Relaxed structures from a DFT study of these cases:
- an O vacancy with 2 N in place of 2 O beside it near the interface of amorphous SiO2 on amorphous InGaZnO4 (model 2)
- an O vacancy near the interface of amorphous SiO2 on amorphous InGaZnO4 (model 2)

They can include metastable forms and reference structures, such as a clean host or a free molecule. Learned potentials proposed many of the starting structures, and made any amorphous part.

A periodic cell (Ga20In20N2O147Si35Zn20, charge +3, net moment 1 μB), relaxed in r2SCAN:
244
Lattice="11 0 0 0 11 0 0 0 26.7144" pbc="T T T"
In 8.368 5.737 0.034
In 0.025 9.028 0.07
Zn 9.026 1.192 0.221
O 6.994 1.44 0.182
O 3.538 9.049 0.155
O 7.243 3.925 0.54
Zn 10.76 3.522 0.553
O 6.713 6.879 0.753
Zn 5.874 0.124 0.888
O 6.784 9.447 0.921
Ga 2.569 10.507 1.095
O 9.724 10.58 1.056
Zn 2.687 7.546 1.206
O 9.764 7.864 1.323
Zn 2.385 2.539 1.667
O 3.953 6.213 1.701
O 4.251 0.036 1.802
O 9.605 2.422 1.822
O 1.465 9.169 1.814
O 1.061 4.081 1.959
O 9.094 5.335 2.053
O 1.641 0.841 2.17
Zn 10.73 6.544 2.282
In 8.45 9.184 2.281
Zn 10.598 0.707 2.465
In 7.908 3.424 2.557
In 5.719 6.638 2.586
O 1.483 6.817 2.96
O 3.433 3.254 3.08
In 2.825 5.218 3.163
O 6.628 2.017 3.408
Ga 4.612 10.23 3.449
O 7.45 7.626 3.469
O 9.038 10.791 3.528
O 6.774 5.052 3.628
Ga 1.649 8.577 3.61
In 0.048 3.543 3.671
O 3.558 8.734 3.733
Ga 8.503 5.979 3.774
O 6.425 10.163 3.787
Zn 4.829 2.379 4.008
O 0.169 1.593 4.244
Zn 1.968 0.843 4.26
O 9.178 4.035 4.363
O 4.464 6.212 4.443
O 10.038 6.784 4.371
O 3.909 0.589 4.495
Ga 7.32 0.676 4.475
O 0.943 9.99 4.617
O 1.521 4.616 5.054
Zn 6.925 8.635 5.165
Zn 10.117 10.99 5.168
Ga 5.793 5.116 5.32
Ga 3.742 7.677 5.449
O 4.626 3.615 5.647
O 1.798 7.74 5.564
O 8.677 1.229 5.653
In 0.266 6.271 5.953
O 5.062 8.955 5.989
Ga 2.785 3.599 6.071
O 6.23 0.917 6.218
O 2.361 1.792 6.244
O 6.699 6.729 6.172
O 8.397 9.477 6.161
In 9.094 3.169 6.35
O 7.151 4.207 6.359
Ga 1.167 9.461 6.444
In 4.36 0.013 6.491
O 0.019 10.935 6.914
O 9.692 5.222 6.987
O 3.91 6.659 7.065
Zn 6.161 2.697 7.18
Ga 7.888 5.782 7.239
Zn 7.874 0.312 7.325
O 2.73 9.903 7.284
Ga 0.922 1.447 7.403
O 10.851 2.922 7.496
Zn 5.539 7.647 7.533
O 10.994 8.357 7.521
Ga 9.139 8.785 7.667
O 2.673 4.091 7.847
O 8.019 2.221 8.102
Ga 2.917 5.873 8.36
O 8.647 7.178 8.428
O 4.484 0.663 8.557
Zn 0.01 4.458 8.643
O 1.035 6.127 8.564
Zn 3.314 2.491 8.819
O 8.356 10.029 8.842
O 5.373 3.107 8.884
O 6.925 5.419 8.889
O 5.481 8.753 9.022
O 1.698 1.325 9.083
Ga 0.826 7.903 9.178
In 3.655 9.808 9.192
O 2.622 7.981 9.64
Ga 8.578 2.629 9.785
Ga 5.508 4.659 9.845
O 4.049 5.794 9.825
Ga 8.354 5.994 9.884
O 9.961 1.47 10.125
O 9.364 4.415 10.092
Zn 9.672 10.578 10.183
In 5.325 1.466 10.371
In 6.927 9.01 10.428
O 0.051 9.08 10.426
Ga 0.707 1.927 10.494
O 0.998 3.763 10.736
O 3.753 2.807 10.772
O 7.329 2.173 11.099
O 3.373 10.621 11.077
Ga 3.698 7.144 11.17
O 7.996 7.201 11.176
O 5.972 10.726 11.32
Ga 2.676 3.969 11.619
O 6.076 4.864 11.582
O 8.549 9.838 11.67
O 5.347 7.952 11.843
In 1.514 10.025 11.771
Zn 10.547 4.592 11.902
O 0.855 1.018 12.066
O 3.015 5.708 12.243
N 10.873 6.447 12.266
In 9.625 8.168 12.368
O 2.747 8.291 12.372
In 7.431 0.441 12.627
Zn 6.889 3.467 12.62
In 6.692 6.476 12.799
In 4.335 9.754 12.805
Zn 1.456 7.05 13.189
O 2.523 3.437 13.368
O 0.312 9.084 13.401
O 6.113 2.008 13.544
N 10.329 3.541 13.566
O 7.984 4.794 13.567
O 8.981 0.852 13.836
O 2.424 10.55 13.833
In 0.928 2.075 13.872
O 8.216 7.564 13.869
O 5.68 10.618 14.128
In 3.402 5.066 14.294
O 5.23 6.239 14.362
Si 9.068 4.183 14.634
Si 1.139 9.921 14.564
Si 5.575 1.114 14.804
O 0.137 0.132 15.015
Si 9.489 0.079 15.14
O 2.103 6.554 15.053
O 4.09 1.548 15.25
O 8.89 9.59 15.238
Si 8.143 8.176 15.382
O 8.252 3.098 15.49
O 3.992 8.254 15.573
O 1.609 2.544 15.705
O 9.785 5.169 15.711
Si 5.262 7.249 15.674
O 6.559 8.178 15.724
O 1.432 8.98 15.826
O 6.556 1.233 16.089
Si 2.496 7.796 16.07
Si 3.111 2.443 16.17
O 3.851 4.007 16.162
O 9.142 0.836 16.508
Si 7.951 1.919 16.557
O 8.851 7.37 16.564
O 5.074 6.238 16.917
Si 9.358 5.935 17.106
Si 4.631 4.774 17.442
O 2.559 7.507 17.634
O 3.118 1.965 17.688
O 5.901 3.92 17.863
O 8.184 5.137 17.867
O 7.974 2.486 18.055
O 10.532 6.201 18.17
O 0.71 0.797 18.428
Si 7.38 3.903 18.537
O 3.612 4.869 18.657
Si 1.978 1.783 18.82
Si 2.56 7.937 19.208
O 1.367 3.206 19.271
O 9.832 9.788 19.28
O 2.966 9.477 19.451
Si 10.824 0.061 19.59
Si 10.835 6.569 19.736
O 1.107 7.555 19.771
O 2.859 1.095 19.994
O 3.626 7.066 20.031
O 7.37 3.955 20.138
Si 3.769 5.475 20.168
O 9.899 1.144 20.387
O 0.1 5.167 20.517
O 9.665 7.436 20.461
Si 2.531 10.611 20.54
Si 9.265 8.999 20.629
O 0.934 10.51 20.646
Si 1.232 4.01 20.671
O 5.228 5.256 20.743
O 2.628 4.754 21.043
O 7.675 9.052 20.991
Si 6.485 4.504 21.382
Si 9.37 0.596 21.827
O 0.961 2.883 21.801
O 7.749 0.545 21.942
O 9.796 9.982 21.871
O 3.161 10.477 21.995
O 7.334 5.555 22.237
Si 7.212 10.017 22.24
O 5.903 3.288 22.271
O 5.622 9.879 22.328
O 10.025 1.516 22.981
Si 4.379 10.625 23.017
Si 0.449 2.266 23.189
O 4.853 1.126 23.367
O 9.601 4.973 23.395
O 8.882 7.41 23.415
Si 8.263 5.9 23.504
Si 5.31 2.644 23.604
O 7.791 9.712 23.742
O 1.383 1.216 24.034
O 3.962 3.386 24.191
O 0.468 3.475 24.258
O 0.925 6.016 24.281
Si 8.852 8.687 24.405
O 3.893 9.944 24.4
Si 10.768 4.896 24.481
O 6.452 2.797 24.767
O 3.199 7.362 24.817
O 7.52 5.638 24.891
O 10.259 9.276 24.899
Si 2.044 6.374 25.388
Si 4.001 8.667 25.364
O 5.578 8.305 25.459
Si 1.206 1.257 25.649
Si 3.462 3.532 25.711
O 8.169 8.159 25.818
O 2.74 4.962 25.928
O 10.223 4.921 26.039
O 10.787 1.814 26.213
O 2.381 2.357 26.264
O 1.523 10.801 26.285
Si 6.355 2.89 26.376
Si 6.734 8.22 26.547
O 1.291 7.144 26.609
O 4.75 3.173 26.692

A periodic cell (Ga20In20N2O147Si35Zn20, charge +3, net moment 1 μB), relaxed in r2SCAN:
244
Lattice="11 0 0 0 11 0 0 0 26.7144" pbc="T T T"
In 8.341 5.702 0.026
In 0.005 9.053 0.087
Zn 9.014 1.144 0.207
O 6.985 1.417 0.154
O 3.529 9.036 0.199
O 7.225 3.905 0.535
Zn 10.719 3.51 0.588
O 6.714 6.877 0.761
Zn 5.889 0.118 0.923
O 6.827 9.455 0.933
Ga 2.568 10.539 1.122
O 9.743 10.574 1.101
Zn 2.651 7.593 1.278
O 9.769 7.89 1.373
Zn 2.362 2.565 1.677
O 3.932 6.245 1.699
O 4.246 0.065 1.803
O 9.544 2.387 1.784
O 1.457 9.21 1.858
O 1.025 4.082 1.994
O 9.086 5.315 2.026
O 1.653 0.86 2.223
Zn 10.73 6.531 2.278
In 8.461 9.207 2.338
Zn 10.591 0.77 2.457
In 7.872 3.385 2.556
In 5.709 6.651 2.588
O 1.511 6.87 2.895
O 3.477 3.28 3.024
In 2.829 5.233 3.195
O 6.607 1.963 3.399
O 7.456 7.603 3.491
Ga 4.573 10.246 3.45
O 6.74 5.036 3.593
O 8.974 10.792 3.644
Ga 1.626 8.62 3.681
O 3.534 8.756 3.735
In 0.054 3.645 3.764
Ga 8.487 5.937 3.754
O 6.376 10.114 3.758
Zn 4.811 2.363 4.032
O 0.132 1.652 4.245
Zn 1.939 0.896 4.34
O 9.121 3.992 4.347
O 10.082 6.668 4.287
O 4.438 6.226 4.439
O 3.876 0.585 4.535
Ga 7.318 0.607 4.464
O 0.886 10.046 4.677
O 1.518 4.69 5.039
Zn 10.167 0.064 5.175
Zn 6.839 8.588 5.163
Ga 5.77 5.095 5.298
Ga 3.702 7.667 5.48
O 1.786 7.772 5.509
O 4.569 3.64 5.619
O 8.684 1.175 5.712
O 5.026 8.915 6.037
O 6.232 0.915 6.118
Ga 2.749 3.692 6.109
In 0.151 6.433 6.058
O 2.306 1.881 6.236
O 6.622 6.649 6.176
O 7.123 4.13 6.296
O 8.113 9.473 6.3
In 9.062 3.156 6.364
Ga 1.055 9.434 6.542
In 4.371 10.941 6.508
O 9.607 5.227 6.972
O 10.999 10.997 6.966
Zn 6.139 2.645 7.12
O 3.825 6.712 7.109
O 10.715 8.258 7.121
Ga 7.789 5.704 7.294
O 2.653 9.907 7.325
Zn 7.788 0.214 7.374
Ga 0.924 1.507 7.446
O 10.8 2.95 7.54
Zn 5.532 7.578 7.578
Ga 8.989 8.638 7.674
O 2.57 4.26 7.843
O 7.97 2.141 8.085
O 4.881 0.154 8.516
Ga 2.824 6.043 8.473
O 8.346 7.104 8.5
Zn 10.845 4.577 8.601
O 5.175 2.877 8.737
O 0.896 6.212 8.652
O 6.844 5.086 8.829
Zn 3.202 2.801 8.93
O 8.364 9.939 8.911
O 1.785 1.494 9.106
In 3.636 9.584 9.174
O 5.393 8.351 9.272
O 2.661 7.745 9.73
Ga 8.567 2.571 9.766
Ga 5.398 4.388 9.874
O 4.045 5.65 9.869
O 9.992 1.452 10.106
O 9.325 4.355 10.101
Ga 8.034 5.767 10.052
Ga 0.805 7.47 10.092
Zn 9.763 10.525 10.151
In 5.184 1.232 10.296
In 7.014 8.926 10.425
O 0.3 9.297 10.351
Ga 0.688 2.024 10.503
O 1.121 3.818 10.779
O 4.07 3.061 10.861
O 7.269 2.095 11.023
O 3.494 10.741 10.954
Ga 3.916 7.123 11.169
O 8.074 7.154 11.23
O 6.442 4.918 11.374
O 6.036 10.616 11.362
Ga 2.767 4.067 11.666
N 0.16 6.708 11.729
O 8.643 9.811 11.688
In 1.637 10.179 11.768
Zn 10.682 4.825 11.853
O 5.484 7.895 11.983
O 0.935 1.137 12.073
O 3.15 5.787 12.319
O 2.911 8.414 12.266
In 9.723 8.148 12.38
Zn 6.937 3.442 12.533
In 7.496 0.439 12.586
In 4.468 9.768 12.788
In 6.807 6.462 12.883
Zn 1.567 7.181 13.075
O 2.589 3.497 13.396
O 0.452 9.062 13.421
O 6.178 2.036 13.53
N 10.425 3.744 13.521
O 7.987 4.762 13.588
O 9.028 0.886 13.817
O 2.513 10.613 13.792
In 0.943 2.196 13.866
O 8.414 7.48 13.929
O 5.747 10.655 14.155
In 3.424 5.129 14.358
O 5.314 6.191 14.417
Si 1.241 9.975 14.548
Si 9.134 4.243 14.63
Si 5.646 1.16 14.801
O 0.202 0.174 14.954
O 2.123 6.659 15.008
Si 9.555 0.097 15.103
O 8.974 9.598 15.19
O 4.162 1.596 15.264
Si 8.259 8.177 15.397
O 8.425 3.096 15.491
O 4.088 8.246 15.591
O 1.654 2.575 15.707
O 9.802 5.251 15.719
Si 5.353 7.237 15.697
O 6.658 8.159 15.675
O 1.576 9.107 15.852
O 6.633 1.299 16.081
Si 2.566 7.855 16.063
Si 3.157 2.467 16.176
O 3.883 4.041 16.189
O 9.207 0.814 16.495
Si 8.05 1.933 16.546
O 8.919 7.439 16.654
O 5.16 6.254 16.966
Si 9.39 5.971 17.141
Si 4.689 4.786 17.462
O 2.595 7.519 17.623
O 3.141 1.975 17.691
O 5.945 3.901 17.865
O 8.203 5.165 17.879
O 8.065 2.508 18.043
O 10.569 6.179 18.21
O 0.732 0.818 18.446
Si 7.427 3.902 18.535
O 3.662 4.876 18.67
Si 2.009 1.795 18.831
Si 2.593 7.948 19.198
O 1.408 3.221 19.294
O 9.854 9.801 19.299
O 2.993 9.49 19.445
Si 10.848 0.075 19.604
Si 10.876 6.578 19.766
O 1.142 7.569 19.77
O 2.889 1.101 20.004
O 3.656 7.081 20.029
O 7.394 3.927 20.137
Si 3.809 5.492 20.175
O 9.92 1.153 20.406
O 9.706 7.449 20.486
Si 2.558 10.614 20.543
O 0.151 5.184 20.562
Si 9.294 9.01 20.648
Si 1.28 4.022 20.695
O 5.275 5.285 20.738
O 0.961 10.519 20.655
O 7.702 9.058 21.017
O 2.68 4.764 21.06
Si 6.507 4.491 21.373
Si 9.394 0.604 21.846
O 1.006 2.894 21.825
O 9.824 9.992 21.891
O 7.773 0.547 21.974
O 3.186 10.459 22
O 7.375 5.529 22.224
O 5.886 3.293 22.264
Si 7.237 10.018 22.268
O 5.647 9.88 22.372
O 10.05 1.533 22.994
Si 4.388 10.619 23.04
Si 0.477 2.274 23.204
O 4.839 1.131 23.376
O 9.622 4.958 23.418
O 8.894 7.396 23.419
Si 8.285 5.887 23.495
Si 5.295 2.651 23.6
O 7.82 9.703 23.766
O 1.4 1.214 24.051
O 3.948 3.392 24.196
O 0.499 3.477 24.282
O 0.93 6.024 24.32
Si 8.88 8.669 24.416
O 3.893 9.944 24.429
Si 10.785 4.891 24.509
O 6.444 2.806 24.755
O 7.513 5.625 24.873
O 3.211 7.361 24.857
O 10.286 9.25 24.903
Si 2.047 6.383 25.43
Si 4.007 8.668 25.397
O 5.589 8.333 25.497
Si 1.206 1.264 25.663
Si 3.456 3.534 25.721
O 8.189 8.124 25.825
O 2.742 4.965 25.958
O 10.218 4.911 26.058
O 10.78 1.803 26.222
O 2.37 2.367 26.286
O 1.532 10.813 26.313
Si 6.345 2.87 26.365
O 1.292 7.163 26.643
Si 6.761 8.226 26.566
O 4.745 3.156 26.688

A periodic cell (Ga20In20N2O147Si35Zn20, charge +3, net moment 1 μB), relaxed in r2SCAN:
244
Lattice="11 0 0 0 11 0 0 0 26.7144" pbc="T T T"
In 8.338 5.706 0.014
O 6.985 1.423 0.147
In 0.006 9.059 0.077
Zn 9.013 1.153 0.197
O 3.531 9.04 0.187
O 7.224 3.91 0.527
Zn 10.722 3.516 0.577
O 6.712 6.88 0.752
Zn 5.885 0.118 0.901
O 6.826 9.458 0.919
Ga 2.57 10.541 1.108
O 9.743 10.583 1.09
Zn 2.652 7.592 1.261
O 9.767 7.904 1.369
Zn 2.364 2.571 1.666
O 3.932 6.245 1.69
O 4.247 0.07 1.789
O 9.545 2.396 1.775
O 1.456 9.215 1.842
O 1.025 4.087 1.983
O 9.084 5.326 2.018
O 1.655 0.865 2.208
Zn 10.726 6.542 2.272
In 8.456 9.222 2.331
Zn 10.593 0.778 2.445
In 7.873 3.394 2.55
In 5.708 6.655 2.579
O 1.508 6.873 2.883
O 3.473 3.285 3.02
In 2.826 5.239 3.185
O 6.611 1.98 3.404
Ga 4.581 10.254 3.437
O 7.452 7.613 3.482
O 6.74 5.045 3.594
O 8.979 10.808 3.633
Ga 8.485 5.947 3.748
Ga 1.629 8.625 3.661
O 3.539 8.762 3.712
O 6.386 10.132 3.743
In 0.052 3.652 3.753
Zn 4.813 2.376 4.026
O 0.14 1.659 4.231
Zn 1.947 0.904 4.319
O 9.12 4 4.342
O 10.078 6.677 4.284
O 4.441 6.235 4.429
O 3.885 0.594 4.519
Ga 7.324 0.622 4.461
O 0.896 10.055 4.657
O 1.516 4.695 5.032
Zn 6.843 8.606 5.147
Zn 10.174 0.075 5.161
Ga 5.765 5.105 5.296
Ga 3.705 7.681 5.459
O 1.791 7.777 5.488
O 4.566 3.65 5.615
O 8.692 1.19 5.707
In 0.153 6.435 6.05
O 5.028 8.937 6.008
O 6.238 0.927 6.125
Ga 2.746 3.695 6.101
O 2.32 1.878 6.223
O 6.626 6.661 6.18
O 7.115 4.144 6.308
O 8.122 9.494 6.275
In 9.071 3.167 6.362
Ga 1.071 9.439 6.515
In 4.366 10.966 6.499
O 0.005 10.995 6.95
O 9.613 5.223 6.97
Zn 6.144 2.65 7.138
O 3.834 6.724 7.089
O 10.735 8.269 7.099
Ga 7.79 5.7 7.279
O 2.663 9.91 7.308
Zn 7.802 0.238 7.367
Ga 0.94 1.498 7.433
O 10.823 2.946 7.513
Zn 5.529 7.613 7.549
Ga 9.024 8.687 7.644
O 2.555 4.27 7.835
O 7.984 2.167 8.085
O 4.822 0.236 8.514
Ga 2.837 6.059 8.458
O 8.42 7.127 8.453
Zn 10.945 4.545 8.591
O 0.911 6.23 8.638
O 5.207 2.946 8.758
Zn 3.217 2.818 8.927
O 6.93 5.121 8.906
O 8.375 9.958 8.892
O 1.789 1.497 9.093
O 5.418 8.426 9.216
In 3.634 9.616 9.17
O 2.67 7.768 9.725
Ga 8.571 2.609 9.771
O 4.059 5.677 9.845
Ga 5.438 4.443 9.894
Ga 8.248 5.885 9.933
O 9.989 1.472 10.101
O 9.388 4.38 10.089
Ga 0.814 7.487 10.084
Zn 9.766 10.543 10.143
In 5.181 1.268 10.31
O 0.302 9.313 10.337
In 7.002 8.95 10.426
Ga 0.695 2.023 10.492
O 3.994 3.013 10.831
O 1.113 3.823 10.76
O 7.276 2.131 11.026
O 3.495 10.732 10.967
Ga 3.9 7.118 11.172
O 8.063 7.149 11.208
O 6.039 10.645 11.357
O 6.2 4.88 11.53
Ga 2.755 4.053 11.665
N 0.14 6.718 11.708
O 8.638 9.815 11.671
In 1.634 10.178 11.77
Zn 10.686 4.826 11.851
O 5.477 7.914 11.944
O 0.933 1.138 12.063
O 3.109 5.785 12.3
O 2.901 8.407 12.277
In 9.709 8.154 12.383
In 7.509 0.46 12.571
Zn 6.885 3.442 12.573
In 6.783 6.446 12.846
In 4.462 9.767 12.783
Zn 1.55 7.175 13.069
O 2.59 3.494 13.398
O 0.438 9.06 13.416
O 6.175 1.992 13.532
N 10.431 3.741 13.515
O 7.996 4.762 13.568
O 9.039 0.886 13.805
O 2.5 10.611 13.791
In 0.942 2.188 13.862
O 8.377 7.489 13.907
O 5.73 10.62 14.171
In 3.431 5.133 14.34
O 5.302 6.213 14.404
Si 1.231 9.97 14.547
Si 9.131 4.236 14.616
Si 5.637 1.126 14.808
O 0.196 0.168 14.957
O 2.119 6.654 14.999
Si 9.55 0.094 15.096
O 8.961 9.598 15.172
O 4.157 1.583 15.263
Si 8.242 8.178 15.382
O 8.409 3.089 15.471
O 4.076 8.251 15.595
O 1.649 2.562 15.703
O 9.8 5.238 15.71
Si 5.342 7.244 15.694
O 6.649 8.162 15.689
O 1.561 9.096 15.848
O 6.628 1.283 16.084
Si 2.556 7.849 16.057
Si 3.154 2.463 16.168
O 3.878 4.037 16.175
O 9.201 0.813 16.487
Si 8.043 1.931 16.536
O 8.926 7.437 16.624
O 5.149 6.251 16.955
Si 9.386 5.97 17.125
Si 4.681 4.783 17.45
O 2.581 7.511 17.618
O 3.139 1.978 17.686
O 5.939 3.899 17.852
O 8.191 5.172 17.862
O 8.064 2.515 18.029
O 10.56 6.18 18.2
O 0.728 0.817 18.437
Si 7.421 3.907 18.52
O 3.656 4.872 18.661
Si 2.005 1.795 18.822
Si 2.584 7.945 19.191
O 1.399 3.22 19.284
O 9.849 9.801 19.291
O 2.985 9.487 19.438
Si 10.844 0.074 19.595
Si 10.867 6.577 19.756
O 1.134 7.567 19.766
O 2.883 1.1 19.996
O 3.649 7.079 20.02
O 7.39 3.934 20.123
Si 3.802 5.489 20.165
O 9.916 1.153 20.398
O 9.697 7.448 20.477
Si 2.552 10.613 20.535
O 0.141 5.183 20.551
Si 9.288 9.01 20.64
O 0.955 10.518 20.648
Si 1.272 4.022 20.684
O 5.267 5.283 20.733
O 2.672 4.763 21.05
O 7.697 9.059 21.008
Si 6.504 4.494 21.361
Si 9.391 0.603 21.838
O 0.999 2.894 21.815
O 9.818 9.991 21.883
O 7.769 0.548 21.968
O 3.182 10.461 21.991
O 7.372 5.534 22.211
O 5.891 3.293 22.255
Si 7.233 10.019 22.26
O 5.644 9.883 22.362
O 10.047 1.531 22.987
Si 4.385 10.623 23.029
Si 0.473 2.276 23.195
O 4.836 1.135 23.366
O 9.617 4.959 23.407
O 8.894 7.398 23.409
Si 8.281 5.889 23.483
Si 5.296 2.654 23.59
O 7.814 9.701 23.759
O 1.399 1.218 24.041
O 3.95 3.398 24.185
O 0.494 3.48 24.272
O 0.927 6.027 24.307
Si 8.878 8.67 24.407
O 3.893 9.948 24.419
Si 10.781 4.894 24.496
O 6.444 2.808 24.747
O 3.208 7.366 24.844
O 7.509 5.626 24.86
O 10.283 9.253 24.894
Si 2.044 6.387 25.415
Si 4.007 8.671 25.385
O 5.588 8.333 25.484
Si 1.207 1.268 25.653
Si 3.456 3.54 25.709
O 8.189 8.121 25.816
O 2.74 4.971 25.945
O 10.216 4.916 26.047
O 10.781 1.809 26.214
O 2.371 2.372 26.274
O 1.532 10.818 26.301
Si 6.344 2.876 26.356
O 1.289 7.167 26.629
Si 6.76 8.226 26.555
O 4.744 3.164 26.679

A periodic cell (Ga20In20N2O147Si35Zn20, charge +3, net moment 1 μB), relaxed in r2SCAN:
244
Lattice="11 0 0 0 11 0 0 0 26.7144" pbc="T T T"
In 8.33 5.688 0.017
In 0.021 9.046 0.075
Zn 9.007 1.136 0.198
O 6.974 1.409 0.177
O 3.538 9.039 0.189
O 7.21 3.898 0.55
Zn 10.716 3.499 0.574
O 6.71 6.871 0.755
Zn 5.868 0.097 0.913
O 6.819 9.446 0.928
Ga 2.566 10.521 1.116
O 9.754 10.57 1.086
Zn 2.669 7.567 1.258
O 9.767 7.895 1.359
Zn 2.349 2.549 1.681
O 3.944 6.215 1.705
O 4.237 0.063 1.812
O 9.541 2.374 1.777
O 1.46 9.192 1.847
O 1.02 4.068 1.978
O 9.089 5.32 2.009
O 1.639 0.843 2.214
Zn 10.734 6.53 2.254
In 8.452 9.201 2.331
Zn 10.572 0.747 2.465
In 7.875 3.378 2.56
In 5.707 6.648 2.59
O 1.504 6.841 2.899
O 3.426 3.251 3.072
In 2.833 5.227 3.197
O 6.612 1.972 3.435
O 7.446 7.603 3.474
Ga 4.581 10.229 3.454
O 6.75 5.03 3.599
O 8.979 10.79 3.609
Ga 8.485 5.948 3.733
Ga 1.653 8.595 3.659
O 3.563 8.722 3.712
In 0.073 3.619 3.753
O 6.387 10.115 3.763
Zn 4.803 2.344 4.025
O 0.134 1.625 4.224
Zn 1.944 0.866 4.336
O 9.142 4.004 4.326
O 10.066 6.703 4.259
O 3.884 0.564 4.542
Ga 7.328 0.6 4.469
O 4.439 6.196 4.461
O 0.917 10.019 4.668
O 1.52 4.668 5.062
Zn 10.166 0.024 5.166
Zn 6.852 8.585 5.171
Ga 5.788 5.086 5.306
Ga 3.719 7.644 5.497
O 1.819 7.743 5.49
O 4.603 3.603 5.631
O 8.699 1.201 5.68
In 0.174 6.422 5.981
O 5.034 8.902 6.023
Ga 2.766 3.647 6.102
O 6.644 6.672 6.148
O 6.241 0.855 6.179
O 2.285 1.845 6.226
O 8.213 9.471 6.225
In 9.072 3.178 6.331
O 7.144 4.16 6.339
Ga 1.079 9.416 6.524
In 4.373 10.912 6.518
O 9.622 5.259 6.938
O 0.002 10.964 6.968
Zn 6.17 2.626 7.097
O 3.836 6.681 7.147
O 10.782 8.212 7.128
Zn 7.904 0.224 7.317
Ga 7.807 5.759 7.292
O 2.679 9.841 7.309
Ga 0.896 1.495 7.448
O 10.809 2.966 7.498
Zn 5.537 7.537 7.604
Ga 9.058 8.646 7.63
O 2.701 4.121 7.874
O 8.016 2.13 8.054
Zn 10.809 4.602 8.549
Ga 2.865 5.902 8.47
O 8.41 7.146 8.493
O 4.457 0.525 8.558
O 0.984 6.146 8.703
Zn 3.372 2.5 8.793
O 5.385 2.937 8.792
O 6.667 5.387 8.801
O 8.42 9.968 8.846
O 1.737 1.46 9.109
O 5.453 8.677 9.078
In 3.586 9.682 9.208
Ga 8.608 2.563 9.729
O 2.674 7.828 9.841
Ga 5.409 4.431 9.903
O 9.26 4.382 9.935
O 3.997 5.641 9.959
Ga 7.971 5.781 10.044
O 10.016 1.45 10.106
Ga 0.82 7.434 10.092
Zn 9.799 10.531 10.112
In 5.328 1.328 10.342
In 7.056 8.945 10.334
O 0.281 9.255 10.341
Ga 0.706 2.009 10.527
O 4.04 3.036 10.779
O 1.035 3.8 10.88
O 7.349 2.073 11.012
O 3.469 10.691 11.076
O 8.018 7.176 11.217
Ga 3.784 7.128 11.254
O 6.067 10.621 11.309
O 6.583 4.858 11.37
Ga 2.754 4.072 11.577
O 8.654 9.82 11.634
N 0.125 6.697 11.728
Zn 10.546 4.828 11.802
In 1.6 10.057 11.796
O 5.426 7.88 11.862
O 0.946 1.053 12.067
O 3.006 5.772 12.336
In 9.673 8.133 12.348
O 2.878 8.403 12.473
In 7.532 0.436 12.558
Zn 7.363 3.447 12.599
In 4.528 9.732 12.72
In 6.711 6.471 12.875
N 9.42 3.933 13.107
Zn 1.48 7.115 13.146
O 2.761 3.413 13.299
O 0.381 9.046 13.436
O 6.239 2.078 13.471
O 8.955 0.821 13.898
In 1.694 1.712 13.859
O 8.365 7.482 13.885
O 2.365 10.668 13.941
O 7.44 4.915 14.134
O 5.689 10.703 14.107
In 3.386 5.085 14.349
O 5.105 6.344 14.332
Si 1.093 9.907 14.638
Si 5.647 1.222 14.727
Si 8.849 4.32 14.72
O 0.124 0.119 15.093
O 2.082 6.589 15.059
Si 9.483 0.051 15.184
O 4.133 1.666 15.178
O 8.973 9.524 15.236
Si 8.179 8.143 15.37
O 1.725 2.666 15.631
O 8.483 3.041 15.599
O 6.564 8.223 15.555
O 9.758 5.247 15.71
Si 5.257 7.306 15.657
O 3.982 8.303 15.673
O 1.436 8.991 15.895
O 6.548 1.348 16.067
Si 2.491 7.796 16.114
Si 3.206 2.532 16.204
O 3.929 4.074 16.212
O 9.069 0.708 16.586
Si 7.981 1.89 16.605
O 8.717 7.356 16.655
O 5.189 6.297 16.92
Si 9.361 5.956 17.144
Si 4.725 4.854 17.474
O 3.145 1.961 17.68
O 2.546 7.463 17.672
O 5.963 3.965 17.902
O 8.292 5.071 17.96
O 7.962 2.426 18.115
O 10.566 6.277 18.162
O 0.733 0.814 18.435
Si 7.429 3.865 18.594
O 3.673 4.932 18.663
Si 2.01 1.786 18.827
Si 2.571 7.941 19.233
O 1.418 3.219 19.269
O 9.857 9.793 19.289
O 2.968 9.489 19.438
Si 10.839 0.075 19.593
Si 10.853 6.591 19.744
O 1.127 7.57 19.825
O 2.895 1.096 19.994
O 3.65 7.099 20.07
O 7.384 3.902 20.192
Si 3.8 5.507 20.187
O 9.906 1.154 20.386
O 0.116 5.169 20.495
O 9.676 7.445 20.473
Si 2.549 10.615 20.541
Si 9.28 9.011 20.637
Si 1.258 4.024 20.667
O 0.952 10.539 20.656
O 5.258 5.274 20.755
O 2.649 4.776 21.041
O 7.689 9.066 21.004
Si 6.491 4.494 21.406
Si 9.384 0.607 21.831
O 0.987 2.899 21.801
O 9.813 9.995 21.876
O 7.763 0.553 21.963
O 3.179 10.454 21.994
O 7.354 5.55 22.236
O 5.872 3.3 22.297
Si 7.231 10.022 22.261
O 5.641 9.882 22.364
O 10.045 1.533 22.976
Si 4.381 10.614 23.035
Si 0.471 2.276 23.188
O 4.825 1.126 23.377
O 9.615 4.966 23.406
O 8.893 7.402 23.418
Si 8.277 5.894 23.502
Si 5.281 2.642 23.621
O 7.818 9.71 23.757
O 1.394 1.216 24.038
O 3.934 3.383 24.212
O 0.494 3.479 24.264
O 0.927 6.021 24.312
Si 8.876 8.675 24.413
O 3.885 9.934 24.418
Si 10.778 4.89 24.497
O 6.427 2.786 24.778
O 7.508 5.622 24.874
O 3.21 7.352 24.855
O 10.283 9.258 24.897
Si 2.043 6.377 25.423
Si 4.007 8.662 25.39
O 5.589 8.326 25.484
Si 1.197 1.256 25.652
Si 3.442 3.528 25.735
O 8.187 8.135 25.822
O 10.215 4.903 26.047
O 2.731 4.961 25.964
O 10.767 1.796 26.203
O 2.354 2.361 26.287
O 1.53 10.808 26.302
Si 6.329 2.859 26.386
O 1.288 7.157 26.637
Si 6.757 8.217 26.558
O 4.728 3.147 26.708
